Relaxed surfaces of SrScFe2AsO3 (I4mm)

Miller indices refer to the conventional cell with roughly a = 4.2 Å, c = 13.0 Å. A slab's termination, or an adsorbate's site, needn't be the most stable one. Unless it was free, the lattice is the bulk crystal's, which may come from another functional.

A (101) slab (6 As, 12 Fe, 18 O, 6 Sc and 6 Sr atoms), relaxed in r2SCAN with the first 16 atoms held:
48
Lattice="7.1589 0 0 2.5472 8.0704 0 0 0 26.5733" pbc="T T F"
Sr 4.613 2.899 11.722
Sr 5.886 6.935 11.722
O 5.273 0.472 12.166
O 6.546 4.508 12.166
Fe 1.359 3.885 12.84
Fe 2.633 7.92 12.84
As 1.974 1.473 13.267
As 3.247 5.508 13.267
Sc 4.662 0.624 14.186
O 5.273 2.65 14.177
Sc 5.936 4.659 14.186
O 6.546 6.685 14.177
O 6.456 0.058 14.799
O 7.73 4.093 14.799
Fe 7.245 2.028 14.851
Fe 8.518 6.063 14.851
Sr 6.286 2.397 7.856
Sr 7.559 6.433 7.856
O 6.772 0.031 8.235
O 8.045 4.067 8.236
As 3.358 1.13 8.843
Fe 2.653 3.609 8.811
As 4.631 5.166 8.843
Fe 3.927 7.644 8.81
O 6.66 2.249 10.192
O 7.933 6.284 10.192
Sc 6.127 0.209 10.325
Sc 7.4 4.244 10.325
Fe 1.55 1.534 10.587
Fe 2.822 5.569 10.588
O 2.084 3.584 10.831
O 3.358 7.62 10.832
Sr 3.265 3.228 15.711
Sr 4.547 7.28 15.723
O 4.007 0.782 16.207
O 5.245 4.824 16.191
Fe 5.948 0.234 16.942
Fe 7.226 4.24 16.914
As 0.781 1.806 17.248
As 2.034 5.859 17.27
Sc 4.6 4.964 18.116
Sc 3.39 0.948 18.151
O 4.012 2.989 18.182
O 5.363 6.983 18.216
Fe 5.923 2.324 18.531
Fe 7.142 6.184 18.472
O 5.17 0.54 18.832
O 6.365 4.386 18.821

A (100) slab (10 As, 20 Fe, 30 O, 10 Sc and 10 Sr atoms), relaxed in r2SCAN:
80
Lattice="8.4628 0 0 0 12.982 0 0 0 23.8614" pbc="T T F"
As 4.195 3.058 7.431
As 8.427 3.058 7.431
Fe 2.119 4.397 7.701
Fe 6.35 4.397 7.701
O 2.009 6.341 7.719
O 6.24 6.341 7.719
Sr 4.113 7.606 7.675
Sr 8.344 7.606 7.675
O 2.009 12.908 7.781
O 6.24 12.908 7.781
Sc 4.146 0.031 7.879
Sc 8.377 0.031 7.879
O 4.097 10.999 7.89
O 8.328 10.999 7.89
Fe 2.112 10.973 8.243
Fe 6.343 10.973 8.243
Fe 4.049 4.242 9.586
Fe 8.28 4.242 9.586
O 4.108 0.257 9.835
O 8.34 0.257 9.835
Sr 1.992 1.599 9.821
Sr 6.224 1.599 9.821
O 1.953 4.317 9.773
O 6.185 4.317 9.773
O 4.086 6.377 9.794
O 8.318 6.377 9.794
Sc 1.973 6.32 9.865
Sc 6.205 6.32 9.865
As 1.982 9.215 9.874
As 6.213 9.215 9.874
Fe 4.139 10.597 9.908
Fe 8.37 10.597 9.908
O 1.959 0.047 11.931
O 6.191 0.047 11.931
Sc 4.075 0.054 11.931
Sc 8.307 0.054 11.931
As 4.075 3.038 11.931
As 8.307 3.038 11.931
Fe 1.959 4.313 11.931
Fe 6.191 4.313 11.931
O 1.959 6.409 11.931
O 6.191 6.409 11.931
Sr 4.075 7.827 11.931
Sr 8.307 7.827 11.931
Fe 1.959 10.794 11.931
Fe 6.191 10.794 11.931
O 4.075 11.027 11.931
O 8.307 11.027 11.931
O 4.042 0.257 14.027
O 8.273 0.257 14.027
Sr 1.927 1.599 14.041
Sr 6.158 1.599 14.041
Sc 1.946 6.32 13.996
Sc 6.177 6.32 13.996
As 1.937 9.215 13.987
As 6.169 9.215 13.987
Fe 4.011 10.597 13.954
Fe 8.243 10.597 13.954
O 1.966 4.317 14.088
O 6.197 4.317 14.088
O 4.064 6.377 14.067
O 8.295 6.377 14.067
Fe 4.101 4.242 14.275
Fe 8.333 4.242 14.275
Fe 1.807 10.973 15.618
Fe 6.038 10.973 15.618
Sc 4.005 0.031 15.983
Sc 8.236 0.031 15.983
O 4.054 10.999 15.971
O 8.285 10.999 15.971
O 1.91 6.341 16.142
O 6.142 6.341 16.142
O 1.91 12.908 16.081
O 6.141 12.908 16.081
Fe 1.8 4.397 16.16
Fe 6.032 4.397 16.16
Sr 4.037 7.606 16.186
Sr 8.269 7.606 16.186
As 3.955 3.058 16.43
As 8.187 3.058 16.43

A (001) slab (8 As, 16 Fe, 24 O, 8 Sc and 8 Sr atoms, net moment 1.3 μB), relaxed in r2SCAN with the first 20 atoms held:
64
Lattice="8.4628 0 0 -0.1562 8.4614 0 0 0 28.382" pbc="T T F"
As 0 0 12.685
As 4.231 0 12.685
As -0.078 4.231 12.685
As 4.153 4.231 12.685
Sr 2.077 2.115 14.191
Sr 6.308 2.115 14.191
Sr 1.999 6.346 14.191
Sr 6.23 6.346 14.191
O 2.116 0 15.621
O 6.347 0 15.621
O -0.039 2.115 15.621
O 4.192 2.115 15.621
O 2.038 4.231 15.621
O 6.269 4.231 15.621
O -0.117 6.346 15.621
O 4.114 6.346 15.621
Sc 0 0 15.65
Sc 4.231 0 15.65
Sc -0.078 4.231 15.65
Sc 4.153 4.231 15.65
Sr 4.12 0.007 7.84
Sr -0.045 8.454 7.84
O 6.347 0 8.442
O -0.015 2.015 9.127
O 4.21 2.017 9.134
Sc 6.343 2.234 9.083
Sc 6.195 6.227 9.083
O 4.091 6.446 9.127
O 8.328 6.444 9.134
O 2.116 0 9.155
Sc 2.095 2.274 9.189
O 6.269 4.231 9.245
Sc 1.98 6.187 9.189
O 2.038 4.231 9.376
O 6.315 1.958 11.024
O 6.223 6.503 11.024
O 2.091 2.084 11.148
O 1.984 6.377 11.148
Fe 2.116 0 11.242
Fe 4.227 2.11 11.242
Fe 8.311 6.352 11.242
Fe 8.413 2.075 11.265
Fe 6.269 4.231 11.26
Fe 4.125 6.387 11.265
Fe 6.347 0 11.434
Fe 2.038 4.231 11.373
O 4.2 0.006 17.638
O 4.157 4.225 17.624
O 8.381 4.236 17.624
O -0.125 8.455 17.638
Fe 2.116 0 17.704
Fe 6.347 0 17.712
Fe 4.156 2.176 17.798
Fe 8.401 2.181 17.808
Fe -0.081 6.285 17.798
Fe 4.137 6.28 17.808
Fe 2.038 4.231 17.933
Fe 6.269 4.231 17.92
As 2.065 2.098 19.22
As 6.299 2.089 19.196
As 2.011 6.364 19.22
As 6.239 6.372 19.196
Sr 4.236 0.002 20.124
Sr 8.302 8.46 20.124

A (110) slab (4 As, 8 Fe, 12 O, 4 Sc and 4 Sr atoms), relaxed in r2SCAN:
32
Lattice="6.0391 0 0 -3.0195 6.491 0 0 0 27.2573" pbc="T T F"
O 4.661 0.148 7.938
Fe 4.898 1.938 8.248
As 0.008 3.787 9.044
Sr 2.959 4.912 9.005
O 3.173 2.151 9.221
Sc 3.208 0.105 9.342
Fe 1.375 2.217 10.396
O 1.439 0.075 10.513
O 1.499 6.208 10.741
Fe 4.516 2.506 10.772
Sc -0.013 0.058 12.022
O -0.1 2.067 12.07
As 2.839 3.552 12.199
Sr -0.056 5.023 12.204
Fe 4.402 2.088 13.532
O 1.442 0.105 13.602
O 4.46 0.107 13.656
Fe 1.383 2.09 13.723
As -0.183 3.551 15.059
Sr 2.962 5.025 15.051
Sc 3.003 0.055 15.235
O 2.917 2.065 15.187
Fe 1.496 2.506 16.483
O -1.525 6.207 16.517
O 4.454 0.073 16.746
Fe 4.39 2.215 16.857
Sc 0.184 0.106 17.913
O 0.15 2.151 18.031
As 3.023 3.787 18.211
Sr -0.066 4.909 18.252
Fe 1.875 1.938 19.01
O 1.638 0.148 19.318
